Relaxed structures from a DFT study of these cases:
- Ta in place of one Mo atom 0.6 Å below the Si-terminated Mo3Si(110) surface
- Ta in place of one Mo atom 1.5 Å below the Si-terminated Mo3Si(110) surface
- Ta in place of one Mo atom 2.4 Å below the Si-terminated Mo3Si(110) surface
- Ta in place of one Mo atom 4.1 Å below the Si-terminated Mo3Si(110) surface

They can include metastable forms, forms that only their symmetry keeps from distorting, and reference structures, such as a clean host or a free molecule. Many lattices were held, and may come from another functional. Learned potentials proposed many of the starting structures, and made any amorphous part.

A slab (35 Mo, 16 Si and 1 Ta atoms), relaxed in rev-vdW-DF2 with the first 16 atoms held:
52
Lattice="8.4742 0 0 -2.8247 7.9895 0 0 0 23.9" pbc="T T F"
Si 0 0 5.5
Si 4.237 0 5.5
Si -1.412 3.995 5.5
Si 2.825 3.995 5.5
Mo 6.356 1.498 6.365
Mo 0.706 2.497 6.365
Mo 0.706 5.493 6.365
Mo 3.531 6.491 6.365
Mo 2.119 0 7.23
Mo 3.531 1.997 7.23
Mo 4.943 3.995 7.23
Mo -2.119 5.992 7.23
Mo 7.768 0.499 8.095
Mo -0.706 3.495 8.095
Mo 2.119 4.494 8.095
Mo 2.119 7.49 8.095
Si 1.41 1.998 8.931
Si 5.65 1.997 8.932
Si 0.001 5.991 8.933
Si 4.236 5.994 8.931
Mo 3.511 0.513 9.832
Mo 3.548 3.484 9.831
Mo 6.337 4.508 9.832
Mo -2.102 7.478 9.835
Mo -0.704 1.999 10.665
Mo 0.707 3.994 10.667
Mo 2.12 5.992 10.667
Mo 3.53 7.987 10.665
Mo 2.115 1.503 11.551
Mo 4.956 2.488 11.55
Mo 4.937 5.495 11.551
Mo -0.703 6.489 11.553
Si 8.466 0.006 12.422
Si -1.409 3.998 12.418
Si 2.83 3.991 12.414
Si 1.411 7.985 12.418
Mo 6.423 1.45 13.268
Mo 0.623 2.544 13.279
Mo 0.786 5.436 13.263
Mo 3.458 6.554 13.279
Mo 2.117 0.006 14.121
Mo 3.538 1.993 14.103
Mo 4.95 3.989 14.103
Mo 6.349 5.991 14.121
Mo -0.772 3.531 15.09
Mo 2.178 4.452 15.069
Mo 2.064 7.541 15.09
Ta 7.85 0.442 15.158
Si 0.06 5.95 15.641
Si 5.691 1.968 15.665
Si 1.397 2.066 15.668
Si 4.167 5.984 15.669

A slab (35 Mo, 16 Si and 1 Ta atoms), relaxed in rev-vdW-DF2 with the first 16 atoms held:
52
Lattice="8.4742 0 0 -2.8247 7.9895 0 0 0 23.9" pbc="T T F"
Si 0 0 5.5
Si 4.237 0 5.5
Si -1.412 3.995 5.5
Si 2.825 3.995 5.5
Mo 6.356 1.498 6.365
Mo 0.706 2.497 6.365
Mo 0.706 5.493 6.365
Mo 3.531 6.491 6.365
Mo 2.119 0 7.23
Mo 3.531 1.997 7.23
Mo 4.943 3.995 7.23
Mo -2.119 5.992 7.23
Mo 7.768 0.499 8.095
Mo -0.706 3.495 8.095
Mo 2.119 4.494 8.095
Mo 2.119 7.49 8.095
Si 1.41 2 8.933
Si 5.65 1.997 8.933
Si 0.002 5.99 8.933
Si 4.236 5.992 8.933
Mo 3.511 0.512 9.831
Mo 3.551 3.483 9.831
Mo 6.336 4.506 9.831
Mo -2.098 7.478 9.831
Mo 6.356 0 10.661
Mo 7.765 1.999 10.668
Mo 0.706 3.995 10.668
Mo 2.122 5.991 10.668
Mo 2.113 1.501 11.55
Mo -0.701 6.488 11.55
Mo 4.945 2.494 11.556
Mo 4.941 5.495 11.556
Si 4.239 0.001 12.412
Si -1.414 4.002 12.422
Si 2.826 3.987 12.422
Si 5.647 7.989 12.412
Mo 6.441 1.438 13.274
Mo 0.628 2.554 13.273
Mo 0.784 5.435 13.273
Mo 3.445 6.551 13.274
Mo 2.119 0 14.113
Mo 3.523 1.968 14.129
Mo -2.111 6.021 14.129
Ta 4.943 3.995 14.169
Mo 7.828 0.466 15.086
Mo -0.757 3.538 15.094
Mo 2.17 4.452 15.094
Mo 2.059 7.523 15.086
Si 5.721 1.931 15.668
Si 1.354 2.036 15.652
Si 0.058 5.954 15.652
Si 4.165 6.058 15.669

A slab (35 Mo, 16 Si and 1 Ta atoms), relaxed in rev-vdW-DF2 with the first 16 atoms held:
52
Lattice="8.4742 0 0 -2.8247 7.9895 0 0 0 23.9" pbc="T T F"
Si 0 0 5.5
Si 4.237 0 5.5
Si -1.412 3.995 5.5
Si 2.825 3.995 5.5
Mo 6.356 1.498 6.365
Mo 0.706 2.497 6.365
Mo 0.706 5.493 6.365
Mo 3.531 6.491 6.365
Mo 2.119 0 7.23
Mo 3.531 1.997 7.23
Mo 4.943 3.995 7.23
Mo -2.119 5.992 7.23
Mo 7.768 0.499 8.095
Mo -0.706 3.495 8.095
Mo 2.119 4.494 8.095
Mo 2.119 7.49 8.095
Si 1.409 1.997 8.934
Si 5.654 1.994 8.935
Si 0.001 5.991 8.934
Si 4.236 5.995 8.934
Mo 3.512 0.512 9.83
Mo 3.548 3.484 9.829
Mo 6.337 4.508 9.83
Mo -2.101 7.478 9.834
Mo -0.703 1.998 10.675
Mo 0.71 3.996 10.668
Mo 2.119 5.989 10.669
Mo 3.532 7.987 10.675
Mo 4.938 2.501 11.545
Mo 2.116 1.505 11.558
Mo 4.936 5.493 11.558
Mo -0.701 6.488 11.558
Si -1.415 4.006 12.415
Si 2.827 3.993 12.426
Si -2.811 7.98 12.424
Si 1.4 7.987 12.415
Ta 6.43 1.445 13.297
Mo 0.634 2.558 13.277
Mo 0.789 5.434 13.281
Mo 3.449 6.539 13.277
Mo 2.119 0.003 14.128
Mo 3.529 2.001 14.129
Mo 4.939 3.995 14.129
Mo 6.353 5.99 14.128
Mo 7.856 0.437 15.142
Mo -0.781 3.545 15.087
Mo 2.176 4.453 15.104
Mo 2.047 7.545 15.087
Si 1.347 2.049 15.657
Si 5.706 1.958 15.721
Si 0.057 5.952 15.652
Si 4.167 6.037 15.657

A slab (35 Mo, 16 Si and 1 Ta atoms), relaxed in rev-vdW-DF2 with the first 16 atoms held:
52
Lattice="8.4742 0 0 -2.8247 7.9895 0 0 0 23.9" pbc="T T F"
Si 0 0 5.5
Si 4.237 0 5.5
Si -1.412 3.995 5.5
Si 2.825 3.995 5.5
Mo 6.356 1.498 6.365
Mo 0.706 2.497 6.365
Mo 0.706 5.493 6.365
Mo 3.531 6.491 6.365
Mo 2.119 0 7.23
Mo 3.531 1.997 7.23
Mo 4.943 3.995 7.23
Mo -2.119 5.992 7.23
Mo 7.768 0.499 8.095
Mo -0.706 3.495 8.095
Mo 2.119 4.494 8.095
Mo 2.119 7.49 8.095
Si 1.411 1.995 8.935
Si 5.648 1.998 8.932
Si 0.006 5.988 8.933
Si 4.239 5.994 8.935
Mo 3.512 0.51 9.836
Mo 3.536 3.492 9.819
Mo 6.339 4.508 9.836
Mo -2.094 7.473 9.831
Mo -0.698 1.995 10.673
Mo 0.708 3.993 10.673
Mo 2.121 5.991 10.673
Mo 3.536 7.983 10.673
Mo 2.118 1.497 11.563
Ta 4.955 2.488 11.573
Mo 4.944 5.493 11.563
Mo -0.7 6.487 11.558
Si -1.397 3.997 12.435
Si 2.827 3.993 12.426
Si -2.816 7.983 12.42
Si 1.416 7.974 12.435
Mo 6.464 1.422 13.307
Mo 0.634 2.546 13.287
Mo 0.794 5.431 13.282
Mo 3.46 6.543 13.287
Mo 3.532 1.991 14.138
Mo 4.949 3.995 14.138
Mo -2.112 5.991 14.129
Mo -0.703 7.984 14.129
Mo 7.851 0.441 15.105
Mo -0.764 3.537 15.101
Mo 2.187 4.446 15.098
Mo 2.061 7.532 15.101
Si 1.358 2.04 15.667
Si 5.716 1.951 15.667
Si 0.068 5.945 15.658
Si 4.179 6.03 15.667
